Relaxed surfaces of MoSiBe (Fdd2)

Miller indices refer to the conventional cell with roughly a = 4.5 Å, b = 8.2 Å, c = 7.8 Å. A slab's termination, or an adsorbate's site, needn't be the most stable one. Unless it was free, the lattice is the bulk crystal's, which may come from another functional.

A (111) slab (16 Be, 16 Mo and 16 Si atoms), relaxed in PBEsol with the first 20 atoms held:
48
Lattice="5.6195 0 0 0.4261 7.2771 0 0 0 28.8808" pbc="T T F"
Be 5.214 3.524 11.988
Be 2.617 7.163 11.988
Mo 3.253 2.079 12.297
Mo 0.656 5.717 12.297
Mo 0.443 1.338 13.191
Mo 3.466 4.976 13.191
Si 1.438 3.586 13.547
Si 4.461 7.225 13.547
Si 4.248 2.845 14.44
Si 1.651 6.484 14.44
Be 2.404 1.302 14.669
Be 5.427 4.941 14.669
Be 5.214 0.562 15.563
Be 2.617 4.2 15.563
Mo 0.656 2.755 15.873
Mo 3.679 6.393 15.873
Mo 3.466 2.014 16.766
Mo 0.869 5.652 16.766
Si 1.438 0.623 17.122
Si 4.461 4.262 17.122
Si 4.835 6.926 7.488
Be 4.316 2.795 7.907
Be 1.338 6.206 8.021
Be 2.27 2.897 8.583
Mo 3.533 4.99 8.686
Mo 0.389 1.257 8.758
Mo 3.019 0.629 9.389
Mo 0.445 4.183 9.439
Be 5.386 6.497 9.522
Si 4.134 2.75 10.086
Si 1.789 6.269 10.156
Si 1.242 2.086 10.863
Si 4.155 5.594 10.968
Be 4.997 0.631 11.083
Be 2.338 4.128 11.09
Si 1.664 3.551 18.031
Si 4.703 7.18 18.016
Be 5.411 2.055 18.24
Be 2.816 5.672 18.231
Be 2.517 1.409 18.975
Be 5.579 4.97 19.095
Mo 3.682 3.507 19.528
Mo 1.119 7.14 19.502
Mo 0.731 2.837 20.282
Mo 3.842 6.346 20.255
Si 1.821 4.971 20.448
Si 4.499 1.293 20.46
Si 2.249 1.141 21.175

A (110) slab (12 Be, 12 Mo and 12 Si atoms), relaxed in PBEsol:
36
Lattice="4.7303 0 0 0 7.64 0 0 0 24.6937" pbc="T T F"
Si 1.731 2.358 7.423
Be 2.396 5.057 7.397
Mo 2.364 7.561 7.388
Si 0.012 0.502 7.509
Be 3.95 3.427 7.486
Mo 4.692 5.658 7.456
Mo 3.477 1.845 9.234
Mo 1.044 3.87 9.214
Si 1.206 6.542 9.376
Be 3.554 6.921 9.377
Be 1.12 1.317 9.474
Si 3.437 4.535 9.494
Si 4.645 2.65 11.289
Be 2.284 3.188 11.27
Si 2.415 0.754 11.352
Be 0.024 5.073 11.367
Mo 2.381 5.747 11.405
Mo 0.04 7.63 11.384
Be 3.567 1.253 13.327
Mo 1.21 1.927 13.289
Mo 3.551 3.81 13.31
Si 1.176 4.574 13.342
Si 3.677 6.47 13.405
Be 1.307 7.008 13.424
Si 0.154 0.715 15.2
Be 2.471 5.137 15.219
Si 2.385 2.722 15.318
Be 0.037 3.101 15.316
Mo 2.547 0.05 15.48
Mo 0.114 5.665 15.459
Mo 3.629 1.838 17.238
Si 3.579 4.322 17.184
Be 4.372 7.247 17.208
Be 1.195 1.237 17.296
Mo 1.227 3.741 17.306
Si 1.86 6.178 17.271

A (012) slab (12 Be, 12 Mo and 12 Si atoms), relaxed in PBEsol with the first 14 atoms held:
36
Lattice="4.6431 0 0 -2.3216 9.0851 0 0 0 24.7112" pbc="T T F"
Mo 1.161 3.21 10.489
Be 0 5.358 10.756
Si 1.161 7.434 11.178
Mo 2.322 0.538 11.356
Be 3.482 2.685 11.622
Si 2.322 4.761 12.045
Mo -1.161 6.95 12.222
Be 0 0.013 12.489
Si 1.161 2.088 12.911
Mo 0 4.277 13.089
Be 1.161 6.425 13.355
Si 0 8.5 13.778
Mo 3.482 1.604 13.955
Be 2.322 3.752 14.222
Si 2.245 1.098 7.058
Mo -0.068 1.674 7.919
Be -1.237 8.377 7.975
Be 0.609 4.408 8.545
Si -0.045 6.509 8.597
Mo 1.113 8.722 8.801
Be 2.189 1.656 9.152
Si 3.386 3.578 9.373
Mo 2.268 6 9.45
Be -1.282 8.087 10.066
Si -0.002 1.079 10.42
Si -1.23 5.865 14.524
Be 1.103 1.137 14.807
Mo 2.261 8.075 14.883
Si 0.135 3.135 15.634
Mo 1.189 5.396 15.796
Si -0.083 8.869 16.149
Mo 2.418 2.322 16.392
Be 3.369 4.611 16.451
Be -0.988 6.747 16.6
Mo -0.165 0.825 16.763
Si 1.422 7.387 17.299

A (113) slab (10 Be, 10 Mo and 10 Si atoms), relaxed in PBEsol with the first 9 atoms held:
30
Lattice="4.7303 0 0 -1.3122 7.1705 0 0 0 23.8642" pbc="T T F"
Si 2.365 4.461 10.109
Mo 2.452 0.633 11.621
Be 3.591 3.01 11.6
Si 0 5.479 11.725
Be 2.365 5.74 12.139
Mo 1.226 3.363 12.16
Si 0.086 1.038 12.264
Mo 3.591 4.38 13.776
Be 0 6.757 13.756
Mo 3.755 0.214 7.547
Si 1.401 0.359 7.581
Si 1.37 5.125 7.686
Be 3.65 5.286 7.732
Mo 2.495 2.86 7.852
Be 0.186 2.198 7.993
Mo 0 4.014 9.416
Be 1.104 6.43 9.558
Si 3.508 1.732 9.689
Mo 3.477 6.755 9.843
Be 1.248 1.983 9.946
Si 2.405 2.019 13.875
Be 0.045 2.348 14.25
Si 1.227 4.768 14.393
Mo 2.387 7.109 14.376
Mo 1.168 1.104 15.907
Be 2.487 3.462 15.881
Si 3.635 5.739 16.025
Be 1.19 6.175 16.286
Mo 0.11 3.599 16.398
Si 3.497 1.464 16.508
